Relaxed point defects in Sc11Nb3O24 (P1)

Each is one defect in a periodic cell, named by the atoms that it adds and removes. Nearby atoms may have rearranged, and its site needn't be the most stable one. Unless it was free, the lattice is the bulk crystal's, which may come from another functional.

Cu in place of one Sc atom (CuNb9O72Sc32, charge +2), loosely relaxed in r2SCAN:
114
Lattice="-5.4418 1.8751 7.3141 -7.893 5.6391 -7.2806 -10.2629 -7.5131 -0.0035" pbc="T T T"
Sc -18.137 -1.877 -7.264
Sc -10.819 3.141 -6.814
O -16.672 -0.419 -6.448
Sc -12.768 0.569 -5.991
O -9.052 3.829 -5.917
Sc -15.172 -1.7 -5.686
O -11.074 1.674 -5.32
Nb -7.422 2.979 -5.248
O -11.558 4.251 -5.193
Sc -17.669 0.129 -4.68
O -13.601 2.044 -4.638
O -13.612 -0.683 -4.525
O -8.3 1.43 -4.452
Sc -9.779 5.293 -4.452
Sc -9.986 0.223 -4.425
O -16.122 1.545 -4.083
O -16.13 -1.104 -3.924
Sc -11.856 2.769 -3.732
O -7.779 3.992 -3.584
O -18.802 -0.974 -3.203
Sc -14.69 0.316 -3.177
Sc -6.863 0.376 -3.248
O -11.106 -0.973 -3.11
O -12.834 -3.259 -2.76
O -10.403 1.543 -2.657
O -10.495 4.252 -2.736
O -18.254 1.61 -2.524
Sc -16.902 -2.185 -2.393
Sc -8.965 -2.138 -2.357
O -15.286 -3.668 -2.26
O -12.957 3.907 -2.309
O -5.122 1.044 -2.234
O -13 1.247 -2.167
Sc -11.237 -4.559 -2.083
Sc -16.731 3.001 -2.123
Sc -8.869 2.953 -2.051
O -14.907 -1.176 -1.551
O -7.067 -1.189 -1.629
Nb -19.187 0.176 -1.584
Nb -3.441 0.211 -1.595
O -7.663 1.408 -1.584
O -12.534 6.336 -1.595
Nb -11.321 0.18 -1.478
O -15.761 1.311 -1.244
Cu -13.769 2.716 -1.233
Nb -13.816 -2.744 -1.129
Nb -11.402 4.827 -1.05
O -9.751 -3.495 -0.955
O -15.194 3.988 -1.012
O -17.583 -0.855 -0.896
O -9.647 -0.662 -0.925
O -7.365 3.961 -0.946
Sc -5.907 2.472 -0.835
O -20.183 -1.399 -0.688
O -12.334 -1.369 -0.66
O -4.425 -1.388 -0.735
O -12.311 -3.927 -0.338
O -17.755 3.594 -0.337
O -9.917 3.554 -0.333
O -14.718 1.562 -0.224
Sc -7.832 0.019 -0.005
O -19.378 1.117 0.134
O -3.728 1.203 0.095
Sc -15.912 -0.301 0.154
O -11.61 1.117 0.205
O -7.01 -3.7 0.276
O -14.9 -3.615 0.287
O -12.477 3.845 0.253
Sc -10.824 -2.552 0.511
Sc -18.675 -2.508 0.487
O -6.419 1.421 0.804
O -6.411 -1.242 1.058
O -11.882 6.296 1.1
O -14.324 -1.102 1.223
Sc -12.753 -5.083 1.334
O -11.306 -6.559 1.446
O -9.031 -1.896 1.385
O -16.875 -1.814 1.409
O -8.929 0.934 1.434
Sc -10.388 2.444 1.353
O -16.679 0.958 1.547
Sc -4.881 0.188 1.589
Sc -12.684 0.093 1.674
O -11.025 -3.99 2.018
O -8.656 3.528 1.996
Nb -7.367 -2.629 2.092
O -19.393 -1.385 2.131
O -11.523 -1.416 2.147
Nb -15.204 -2.639 2.161
Sc -7.418 2.009 2.566
O -13.565 -3.575 2.695
O -11.204 3.905 2.713
Sc -9.705 -0.352 2.842
O -11.19 1.129 2.805
O -3.331 1.171 2.754
Sc -17.63 -0.349 2.871
O -16.142 -4.117 3.018
O -13.823 0.795 3.279
O -5.862 0.788 3.319
Sc -11.799 -2.892 3.628
Sc -9.427 4.632 3.586
O -7.739 -1.53 3.667
O -15.577 -1.582 3.759
Sc -14.714 -5.301 4.101
O -8.507 0.93 4.089
O -10.402 -1.377 4.553
O -7.988 3.511 4.732
Sc -6.631 -0.165 4.906
O -12.945 -4.595 5.074
O -12.854 -1.789 5.056
O -15.482 -4.215 5.77
Nb -11.381 -0.829 6.23
O -7.234 1.175 6.402
Sc -13.761 -3.15 6.476

Cu in place of one Sc atom (CuNb9O72Sc32, charge +4, atomic moments summing to 1.7 μB), loosely relaxed in r2SCAN:
114
Lattice="-5.4418 1.8751 7.3141 -7.893 5.6391 -7.2806 -10.2629 -7.5131 -0.0035" pbc="T T T"
Sc -10.828 3.189 -6.804
O -16.659 -0.679 -6.562
Sc -12.754 0.628 -5.962
O -9.067 3.787 -5.834
Sc -15.056 -1.672 -5.72
O -11.056 1.729 -5.265
O -11.575 4.284 -5.197
Nb -7.484 3.028 -5.02
Sc -17.681 0.047 -4.81
O -13.593 -0.692 -4.578
O -13.586 2.086 -4.56
Sc -9.817 5.374 -4.504
O -16.114 1.395 -4.417
Sc -10.015 0.265 -4.336
O -16.13 -1.177 -3.994
O -8.397 1.636 -4.039
Sc -11.852 2.852 -3.704
O -7.678 4.146 -3.56
O -18.837 -0.9 -3.268
Sc -14.745 0.299 -3.232
Sc -6.866 0.35 -3.158
O -11.129 -0.942 -3.109
O -12.853 -3.281 -2.823
O -10.386 4.325 -2.789
O -10.507 1.595 -2.556
O -18.189 1.667 -2.605
O -15.301 -3.687 -2.271
Sc -8.993 -2.153 -2.34
Sc -16.794 -2.129 -2.331
O -5.11 1.075 -2.27
Sc -11.236 -4.575 -2.144
O -13.088 1.133 -2.127
Sc -8.879 2.899 -2.083
Sc -16.771 3.04 -2.021
O -12.839 3.825 -2.024
O -12.495 6.374 -1.77
Nb -19.102 0.266 -1.662
O -14.907 -1.182 -1.593
O -7.094 -1.181 -1.624
Nb -3.447 0.197 -1.618
O -15.526 1.44 -1.455
O -7.67 1.407 -1.497
Cu -14.066 2.568 -1.509
Nb -11.377 0.184 -1.438
Nb -13.789 -2.75 -1.173
Nb -5.974 -2.678 -1.058
Nb -11.264 4.981 -1.127
O -9.749 -3.532 -0.966
O -17.473 -0.694 -0.989
O -15.168 3.969 -0.982
O -7.444 3.981 -0.961
O -9.687 -0.689 -0.92
O -4.432 -1.348 -0.751
Sc -5.919 2.478 -0.821
O -12.352 -1.398 -0.657
O -20.067 -1.341 -0.722
O -12.307 -3.935 -0.406
O -10.178 3.544 -0.301
O -17.745 3.656 -0.288
Sc -15.845 -0.11 0.047
Sc -7.862 -0.032 0.039
O -3.725 1.22 0.038
O -19.329 1.166 0.088
O -7.006 -3.748 0.28
O -14.896 -3.579 0.255
O -11.599 1.087 0.257
Sc -18.664 -2.526 0.532
Sc -10.801 -2.545 0.493
O -13.393 3.007 0.705
O -12.008 5.699 0.694
O -6.423 1.424 0.809
O -6.393 -1.302 0.978
O -14.053 1.996 1.048
O -14.349 -0.988 1.193
O -11.312 -6.583 1.329
Sc -12.75 -5.053 1.269
O -16.889 -1.745 1.336
O -9.004 -1.83 1.373
Sc -10.34 2.357 1.402
Sc -4.902 0.191 1.526
O -8.903 0.917 1.487
O -16.616 1.044 1.523
Sc -12.665 0.08 1.763
O -11.025 -4.013 1.973
O -8.672 3.52 1.969
Nb -7.38 -2.673 2.073
Nb -15.21 -2.574 2.093
O -19.439 -1.415 2.114
O -11.497 -1.434 2.154
O -13.575 -3.518 2.641
Sc -7.4 2.016 2.591
O -11.288 3.836 2.623
O -3.342 1.214 2.673
Sc -17.576 -0.337 2.843
Sc -9.685 -0.383 2.886
O -11.179 1.108 2.869
O -16.141 -4.063 2.954
O -5.862 0.772 3.276
O -13.821 0.861 3.339
Sc -11.809 -2.891 3.609
Sc -9.452 4.606 3.586
O -7.724 -1.639 3.711
O -15.609 -1.53 3.709
Sc -14.693 -5.238 4.01
O -8.462 0.882 4.099
O -10.429 -1.343 4.593
O -7.976 3.468 4.658
Sc -6.596 -0.194 4.876
O -12.901 -4.55 5.013
O -12.864 -1.78 5.065
O -15.483 -4.23 5.712
O -7.24 1.096 6.402
Sc -13.749 -3.189 6.452
Sc -5.434 1.804 7.209

Cu in place of one Sc atom (CuNb9O72Sc32, charge -1, atomic moments summing to 1 μB), relaxed in r2SCAN:
114
Lattice="-5.4418 1.8751 7.3141 -7.893 5.6391 -7.2806 -10.2629 -7.5131 -0.0035" pbc="T T T"
Sc -10.802 3.163 -6.873
O -16.727 -0.446 -6.461
Sc -12.83 0.609 -5.992
O -9.041 3.848 -5.908
Sc -15.195 -1.678 -5.68
O -11.056 1.674 -5.356
Nb -7.396 3.026 -5.184
O -11.565 4.272 -5.221
Sc -17.727 0.134 -4.708
O -13.653 -0.678 -4.562
O -13.602 2.091 -4.595
Sc -9.82 5.335 -4.487
O -16.168 1.517 -4.297
O -8.307 1.517 -4.284
O -16.177 -1.092 -3.924
Sc -11.792 2.794 -3.76
O -7.68 4.04 -3.545
O -18.866 -0.95 -3.235
O -10.998 -0.968 -3.232
Sc -14.757 0.363 -3.196
Sc -6.865 0.377 -3.204
O -12.828 -3.24 -2.759
O -10.376 4.266 -2.794
O -18.271 1.619 -2.572
O -10.401 1.611 -2.604
Sc -16.827 -2.144 -2.317
Sc -8.979 -2.144 -2.345
O -15.269 -3.66 -2.225
O -12.999 0.996 -2.227
O -5.127 1.104 -2.241
O -12.763 3.755 -2.217
Sc -11.233 -4.56 -2.07
Sc -16.697 2.972 -2.099
Sc -8.809 2.959 -2.079
O -14.91 -1.174 -1.581
O -7.046 -1.192 -1.599
Nb -19.178 0.165 -1.589
Nb -11.304 0.187 -1.614
Nb -3.42 0.16 -1.616
O -15.511 1.439 -1.534
O -7.65 1.405 -1.521
O -12.374 6.357 -1.516
Nb -13.797 -2.71 -1.097
Nb -11.402 4.761 -1.125
O -15.165 4.032 -1.01
O -9.742 -3.532 -0.937
O -17.489 -0.691 -0.93
O -9.648 -0.718 -0.938
O -7.334 3.986 -0.916
O -4.429 -1.417 -0.753
Sc -5.857 2.428 -0.781
Sc -13.732 2.471 -0.824
O -20.1 -1.428 -0.701
O -12.286 -1.408 -0.713
O -12.31 -3.95 -0.355
O -17.745 3.572 -0.36
O -9.9 3.551 -0.356
Sc -15.725 0.024 0.031
Sc -7.867 -0.003 0.024
O -19.482 1.178 0.102
O -11.632 1.183 0.076
O -3.832 1.185 0.095
Sc -13.353 7.469 0.051
O -14.863 -3.677 0.299
O -6.981 -3.693 0.281
O -12.47 3.845 0.317
Sc -18.683 -2.53 0.518
Sc -10.819 -2.517 0.492
O -14.296 1.458 0.838
O -6.458 1.429 0.883
O -14.322 -1.196 1.098
O -6.422 -1.207 1.077
O -11.894 6.333 1.175
Sc -12.846 -5.047 1.307
Sc -10.42 2.461 1.32
O -11.374 -6.536 1.395
O -16.915 -1.824 1.432
O -9.031 -1.832 1.37
O -16.825 0.969 1.441
O -8.979 0.951 1.41
Sc -12.797 0.189 1.609
Sc -4.948 0.2 1.66
O -11.062 -3.98 1.985
O -8.674 3.524 2.013
Nb -15.253 -2.632 2.128
Nb -7.377 -2.594 2.116
O -19.427 -1.386 2.143
O -11.562 -1.385 2.104
Sc -15.297 2.012 2.606
Sc -7.466 1.988 2.645
O -13.573 -3.54 2.671
O -11.272 1.18 2.72
O -11.193 3.93 2.706
Sc -17.664 -0.325 2.828
Sc -9.813 -0.329 2.8
O -3.4 1.187 2.752
O -16.125 -4.18 2.971
O -13.768 0.769 3.369
O -5.964 0.717 3.481
Sc -11.821 -2.879 3.588
Sc -9.434 4.622 3.627
O -7.763 -1.535 3.689
O -15.556 -1.616 3.76
O -8.794 1.033 4.021
Sc -14.776 -5.361 4.163
O -10.427 -1.378 4.519
O -7.963 3.495 4.721
Cu -6.62 -0.389 4.905
O -12.964 -4.6 5.054
O -12.861 -1.803 5.062
O -15.506 -4.237 5.775
Nb -11.375 -0.854 6.193
O -7.248 1.176 6.363
Sc -13.728 -3.194 6.484

Cu in place of one Sc atom (CuNb9O72Sc32, charge +1, atomic moments summing to 0.9 μB), loosely relaxed in r2SCAN:
114
Lattice="-5.4418 1.8751 7.3141 -7.893 5.6391 -7.2806 -10.2629 -7.5131 -0.0035" pbc="T T T"
Sc -10.915 3.056 -6.766
O -16.696 -0.482 -6.518
Cu -12.71 0.394 -6.154
O -9.123 3.727 -5.864
Sc -15.162 -1.705 -5.785
O -11.344 1.484 -5.308
Nb -7.429 3.003 -5.189
O -11.595 4.179 -5.133
Sc -17.694 0.084 -4.754
O -13.524 -0.592 -4.728
Sc -9.828 5.243 -4.463
O -16.204 1.476 -4.392
O -8.331 1.468 -4.374
O -13.755 2.233 -4.368
O -16.076 -1.125 -4.002
Sc -11.922 2.739 -3.622
O -7.742 4.047 -3.573
Sc -14.684 0.452 -3.299
O -18.813 -0.981 -3.221
O -10.977 -0.978 -3.23
Sc -6.889 0.37 -3.223
O -12.845 -3.217 -2.728
O -10.456 4.319 -2.688
O -18.245 1.606 -2.592
O -10.397 1.624 -2.627
Sc -16.792 -2.156 -2.377
Sc -9.009 -2.141 -2.366
O -15.273 -3.678 -2.2
O -5.136 1.001 -2.193
O -12.956 1.059 -2.228
O -12.895 3.874 -2.171
Sc -11.26 -4.529 -2.064
Sc -16.726 2.955 -2.071
Sc -8.863 2.997 -2.036
O -14.859 -1.174 -1.665
O -7.058 -1.173 -1.618
Nb -19.115 0.135 -1.647
Nb -11.278 0.18 -1.586
Nb -3.429 0.185 -1.589
O -15.494 1.413 -1.605
O -7.679 1.431 -1.55
O -12.497 6.363 -1.601
Nb -13.808 -2.701 -1.027
Nb -6.003 -2.672 -1.045
O -17.448 -0.71 -0.953
O -9.612 -0.677 -0.968
Nb -11.431 4.846 -1.014
O -9.786 -3.501 -0.944
O -15.266 3.971 -0.909
O -7.355 4.015 -0.938
Sc -5.929 2.447 -0.815
Sc -13.773 2.469 -0.812
O -4.389 -1.482 -0.706
O -12.245 -1.399 -0.707
O -20.118 -1.325 -0.629
O -12.332 -3.945 -0.32
O -9.92 3.614 -0.301
O -17.83 3.448 -0.249
Sc -15.653 -0.027 -0.075
Sc -7.883 0.002 0.041
O -3.728 1.115 0.131
O -11.585 1.16 0.104
O -19.349 1.257 0.125
O -14.903 -3.727 0.313
O -7.12 -3.645 0.273
O -12.489 3.795 0.325
Sc -18.675 -2.52 0.531
Sc -10.82 -2.518 0.54
O -14.305 1.389 0.819
O -6.43 1.399 0.832
O -14.266 -1.301 0.983
O -6.417 -1.256 1.007
O -11.906 6.241 1.023
Sc -12.793 -5.093 1.345
O -11.335 -6.605 1.429
O -16.903 -1.832 1.433
O -9.065 -1.739 1.389
O -16.768 0.871 1.409
Sc -10.414 2.457 1.359
O -8.958 0.972 1.455
Sc -4.918 0.144 1.621
Sc -12.76 0.159 1.611
O -11.06 -4.014 2.003
O -8.672 3.543 2.033
Nb -15.247 -2.659 2.112
Nb -7.409 -2.631 2.082
O -19.409 -1.362 2.167
O -11.57 -1.412 2.168
Sc -15.303 1.972 2.617
Sc -7.439 1.984 2.583
O -13.601 -3.615 2.741
O -3.351 1.132 2.764
O -11.24 1.163 2.76
O -11.22 3.928 2.763
Sc -17.613 -0.387 2.865
Sc -9.761 -0.353 2.872
O -16.155 -4.161 2.958
O -13.768 0.748 3.343
O -5.895 0.746 3.356
Sc -11.826 -2.883 3.627
Sc -9.432 4.655 3.629
O -15.583 -1.601 3.725
O -7.844 -1.556 3.717
Sc -14.712 -5.287 4.083
O -8.562 0.935 4.095
O -10.446 -1.367 4.629
O -8 3.517 4.767
Sc -6.626 -0.273 4.938
O -12.919 -4.604 5.118
O -12.889 -1.789 5.062
O -15.5 -4.205 5.728
O -7.203 1.156 6.367
Sc -13.771 -3.14 6.452
Sc -15.698 -5.627 7.276

Cu in place of one Sc atom (CuNb9O72Sc32, charge +3, atomic moments summing to 0.9 μB), loosely relaxed in r2SCAN:
114
Lattice="-5.4418 1.8751 7.3141 -7.893 5.6391 -7.2806 -10.2629 -7.5131 -0.0035" pbc="T T T"
Sc -10.706 3.241 -6.801
O -16.606 -0.435 -6.504
O -9.039 3.863 -5.814
Sc -15.28 -1.763 -5.67
O -11.062 1.701 -5.383
Cu -12.509 0.585 -5.34
Nb -7.394 2.996 -5.129
O -11.573 4.273 -5.142
O -13.678 -0.671 -4.743
Sc -17.694 0.195 -4.725
O -13.513 1.993 -4.679
Sc -9.854 5.312 -4.476
O -8.312 1.48 -4.373
O -16.092 1.519 -4.242
O -16.165 -1.152 -3.961
Sc -11.837 2.847 -3.646
O -7.67 3.98 -3.496
O -18.8 -1.076 -3.254
O -10.962 -0.928 -3.221
Sc -14.725 0.301 -3.194
Sc -6.889 0.377 -3.222
O -18.249 1.465 -2.855
O -12.86 -3.209 -2.738
O -10.458 4.368 -2.675
O -10.415 1.679 -2.586
Sc -9.068 -2.102 -2.392
Sc -16.797 -2.184 -2.307
Sc -16.658 2.762 -2.33
O -15.273 -3.7 -2.18
O -12.989 1.043 -2.248
O -12.905 3.861 -2.167
Sc -11.273 -4.536 -2.1
O -5.163 0.929 -2.135
Sc -8.875 3.024 -1.986
Nb -19.145 0.036 -1.78
O -14.952 -1.199 -1.59
O -7.075 -1.157 -1.624
Nb -11.298 0.222 -1.578
Nb -3.456 0.164 -1.593
O -15.505 1.345 -1.551
O -12.519 6.37 -1.568
O -7.69 1.442 -1.534
O -9.805 -3.484 -0.996
Nb -13.811 -2.705 -1.022
O -15.396 3.911 -0.952
Nb -11.469 4.854 -0.99
O -9.654 -0.692 -0.907
O -17.524 -0.649 -0.937
O -7.358 4.026 -0.878
Sc -13.821 2.451 -0.809
Sc -5.931 2.459 -0.792
O -4.408 -1.654 -0.699
O -12.285 -1.373 -0.733
O -20.122 -1.237 -0.585
O -18.152 2.76 -0.51
O -12.34 -3.936 -0.358
O -19.033 1.781 -0.322
O -9.94 3.68 -0.265
Sc -10.265 -7.494 0.005
Sc -15.75 -0.018 0.047
Sc -7.878 0.044 0.04
O -3.722 1.066 0.137
O -11.606 1.202 0.106
O -7.093 -3.571 0.194
O -14.887 -3.733 0.342
O -12.55 3.83 0.332
Sc -10.824 -2.476 0.471
Sc -18.677 -2.479 0.562
O -14.325 1.373 0.826
O -6.441 1.447 0.866
O -14.255 -1.29 1.022
O -11.896 6.234 1.032
O -6.413 -1.17 1.087
Sc -12.804 -5.057 1.31
O -11.31 -6.529 1.437
O -9.019 -1.855 1.427
O -16.868 -1.715 1.382
Sc -10.397 2.464 1.366
O -8.958 0.957 1.469
O -16.86 1.05 1.49
Sc -12.766 0.171 1.599
Sc -4.924 0.213 1.674
O -11.062 -3.965 1.912
Nb -7.34 -2.615 2.019
O -8.656 3.552 2.043
Nb -15.241 -2.644 2.119
O -11.527 -1.375 2.123
O -19.412 -1.368 2.189
Sc -15.25 1.992 2.596
Sc -7.44 2.003 2.625
O -13.604 -3.585 2.75
O -11.223 1.17 2.774
O -3.345 1.207 2.779
O -11.193 3.92 2.778
Sc -17.606 -0.36 2.864
Sc -9.79 -0.335 2.858
O -16.179 -4.101 3.017
O -13.746 0.77 3.346
O -5.889 0.806 3.41
Sc -11.812 -2.866 3.556
Sc -9.415 4.669 3.632
O -15.63 -1.557 3.702
O -7.597 -1.631 3.682
Sc -14.723 -5.26 4.12
O -8.55 0.865 4.129
O -10.38 -1.471 4.595
O -8.02 3.467 4.777
O -12.902 -1.761 4.974
Sc -6.623 -0.286 4.959
O -12.915 -4.578 5.192
O -15.519 -4.197 5.766
Nb -11.481 -0.778 6.148
Sc -13.811 -3.088 6.426
O -7.253 1.08 6.45

Sn in place of one Sc atom (Nb9O72Sc32Sn, charge +1), loosely relaxed in r2SCAN:
114
Lattice="-5.4418 1.8751 7.3141 -7.893 5.6391 -7.2806 -10.2629 -7.5131 -0.0035" pbc="T T T"
Sc -18.155 -1.872 -7.271
Sc -10.833 3.159 -6.815
O -16.714 -0.442 -6.47
Sn -12.805 0.555 -5.983
O -9.073 3.81 -5.877
Sc -15.208 -1.707 -5.699
O -11.097 1.634 -5.315
Nb -7.412 3.025 -5.179
O -11.584 4.247 -5.174
Sc -17.709 0.133 -4.719
O -13.606 2.011 -4.692
O -13.62 -0.684 -4.567
Sc -9.821 5.307 -4.472
O -16.167 1.511 -4.284
O -8.317 1.506 -4.313
O -16.163 -1.11 -3.944
Sc -11.85 2.772 -3.694
O -7.719 4.05 -3.554
O -18.858 -0.953 -3.213
O -10.979 -0.957 -3.235
Sc -14.757 0.357 -3.192
Sc -6.882 0.376 -3.22
O -12.838 -3.252 -2.764
O -10.442 4.277 -2.751
O -18.271 1.622 -2.563
O -10.409 1.629 -2.589
Sc -9.007 -2.134 -2.355
Sc -16.832 -2.146 -2.331
O -12.985 1.061 -2.255
O -15.277 -3.675 -2.236
O -5.124 1.034 -2.233
O -12.882 3.84 -2.233
Sc -11.236 -4.56 -2.085
Sc -16.691 2.944 -2.083
Sc -8.837 2.969 -2.067
O -14.917 -1.19 -1.591
O -7.062 -1.173 -1.6
Nb -19.163 0.164 -1.617
Nb -11.306 0.189 -1.604
Nb -3.441 0.181 -1.61
O -12.528 6.329 -1.566
O -15.517 1.406 -1.531
O -7.657 1.421 -1.546
Nb -13.802 -2.727 -1.095
Nb -11.409 4.801 -1.086
O -9.759 -3.517 -0.952
O -17.511 -0.706 -0.917
O -9.653 -0.703 -0.928
O -15.231 3.981 -0.925
O -7.349 3.996 -0.929
Sc -13.757 2.461 -0.808
Sc -5.898 2.458 -0.814
O -20.163 -1.374 -0.683
O -12.295 -1.401 -0.732
O -4.43 -1.429 -0.741
O -12.311 -3.945 -0.352
O -17.804 3.531 -0.298
O -9.914 3.585 -0.342
Sc -15.711 -0.019 0.023
Sc -7.866 0.02 0.019
O -19.46 1.233 0.135
O -11.62 1.176 0.089
O -3.748 1.156 0.093
O -7.046 -3.645 0.245
O -14.873 -3.692 0.295
O -12.482 3.84 0.3
Sc -18.684 -2.511 0.507
Sc -10.835 -2.513 0.487
O -14.295 1.422 0.837
O -6.435 1.436 0.834
O -14.29 -1.221 1.091
O -6.437 -1.197 1.091
O -11.905 6.308 1.118
Sc -12.806 -5.059 1.322
Sc -10.413 2.463 1.324
O -11.347 -6.555 1.423
O -16.896 -1.822 1.406
O -9.048 -1.828 1.401
O -16.819 0.948 1.422
O -8.961 0.96 1.433
Sc -12.776 0.181 1.609
Sc -4.916 0.191 1.619
O -11.06 -3.982 1.988
O -8.67 3.533 2.003
Nb -15.242 -2.634 2.113
Nb -7.413 -2.6 2.081
O -19.408 -1.382 2.138
O -11.553 -1.386 2.119
Sc -15.268 1.995 2.609
Sc -7.436 2.001 2.597
O -13.594 -3.586 2.712
O -11.23 1.178 2.748
O -3.361 1.174 2.75
O -11.205 3.928 2.718
Sc -17.612 -0.382 2.847
Sc -9.801 -0.313 2.828
O -16.151 -4.135 2.99
O -13.748 0.77 3.364
O -5.889 0.775 3.368
Sc -11.819 -2.868 3.588
Sc -9.43 4.636 3.602
O -15.593 -1.585 3.729
O -7.658 -1.614 3.729
Sc -14.722 -5.275 4.094
O -8.562 0.902 4.084
O -10.4 -1.374 4.552
O -7.983 3.485 4.723
O -12.87 -1.784 5.034
Sc -6.558 -0.264 4.964
O -12.954 -4.598 5.086
O -15.498 -4.226 5.76
Nb -11.408 -0.819 6.18
O -7.24 1.137 6.404
Sc -13.739 -3.167 6.473

Sn in place of one Sc atom (Nb9O72Sc32Sn, charge -1), loosely relaxed in r2SCAN:
114
Lattice="-5.4418 1.8751 7.3141 -7.893 5.6391 -7.2806 -10.2629 -7.5131 -0.0035" pbc="T T T"
Sc -10.875 3.133 -6.81
O -16.734 -0.376 -6.466
Sc -12.862 0.602 -5.982
O -9.071 3.788 -5.897
Sc -15.221 -1.649 -5.694
O -11.086 1.655 -5.329
Nb -7.391 3.051 -5.187
O -11.589 4.264 -5.196
Sc -17.748 0.14 -4.7
O -13.707 -0.677 -4.563
O -13.608 2.094 -4.597
Sc -9.82 5.315 -4.508
O -8.298 1.482 -4.377
O -16.186 1.514 -4.309
O -16.214 -1.09 -3.918
Sc -11.815 2.767 -3.741
O -7.674 4.016 -3.529
O -18.903 -0.953 -3.231
O -10.901 -1.046 -3.23
Sc -14.817 0.33 -3.168
Sc -6.87 0.368 -3.249
O -10.344 4.221 -2.828
O -12.841 -3.209 -2.749
O -18.295 1.618 -2.591
O -10.394 1.586 -2.615
Sc -8.999 -2.13 -2.357
Sc -16.832 -2.174 -2.322
O -12.955 0.832 -2.34
O -12.817 3.976 -2.339
O -15.253 -3.679 -2.212
O -5.116 1.033 -2.249
Sc -11.253 -4.526 -2.077
Sc -8.813 2.93 -2.085
Sc -16.722 2.973 -2.08
O -14.959 -1.205 -1.574
O -7.04 -1.18 -1.606
Nb -19.195 0.19 -1.603
Nb -11.302 0.162 -1.611
Nb -3.433 0.189 -1.62
O -7.641 1.388 -1.567
O -15.676 1.34 -1.52
O -12.524 6.379 -1.548
Nb -11.375 4.814 -1.199
Nb -13.815 -2.703 -1.032
O -15.319 4.092 -0.985
O -9.751 -3.522 -0.941
O -17.585 -0.788 -0.9
O -9.627 -0.76 -0.917
O -7.311 3.967 -0.908
O -4.421 -1.398 -0.756
Sc -5.877 2.428 -0.825
O -20.201 -1.365 -0.688
O -12.253 -1.43 -0.72
Sn -13.791 2.427 -0.737
O -12.314 -3.951 -0.351
O -9.847 3.564 -0.417
O -17.807 3.572 -0.34
Sc -10.254 -7.47 0.001
Sc -7.875 -0.012 0.01
Sc -15.812 -0.086 0.087
O -19.5 1.198 0.084
O -11.617 1.152 0.082
O -3.768 1.165 0.083
O -14.867 -3.757 0.314
O -7.024 -3.674 0.278
O -12.262 3.968 0.324
Sc -18.682 -2.478 0.463
Sc -10.795 -2.499 0.486
O -6.445 1.415 0.817
O -14.41 1.245 0.934
O -14.237 -1.355 0.98
O -6.428 -1.216 1.056
Sc -12.834 -5.042 1.315
Sc -10.433 2.528 1.274
O -11.98 6.459 1.265
O -11.371 -6.532 1.399
O -16.873 -1.75 1.414
O -9.038 -1.797 1.42
O -16.898 0.978 1.445
O -8.97 0.986 1.4
Sc -12.778 0.157 1.616
Sc -4.93 0.19 1.605
O -11.074 -3.971 1.981
O -8.672 3.563 1.978
Nb -15.246 -2.642 2.121
Nb -7.377 -2.614 2.112
O -19.43 -1.363 2.109
O -11.557 -1.387 2.118
Sc -15.317 1.98 2.634
Sc -7.464 2.007 2.553
O -13.592 -3.591 2.722
O -11.227 1.194 2.701
O -3.379 1.173 2.74
O -11.191 3.944 2.743
Sc -17.7 -0.289 2.846
Sc -9.791 -0.3 2.805
O -16.165 -4.156 2.922
O -5.907 0.795 3.342
O -13.714 0.761 3.379
Sc -11.819 -2.856 3.578
Sc -9.411 4.67 3.593
O -7.678 -1.582 3.718
O -15.507 -1.654 3.754
Sc -14.743 -5.276 4.088
O -8.569 0.927 4.06
O -10.413 -1.358 4.522
O -7.984 3.515 4.705
Sc -6.564 -0.228 4.948
O -12.985 -4.61 5.064
O -12.851 -1.8 5.059
O -15.506 -4.197 5.734
Nb -11.391 -0.833 6.197
O -7.213 1.221 6.369
Sc -13.737 -3.163 6.469
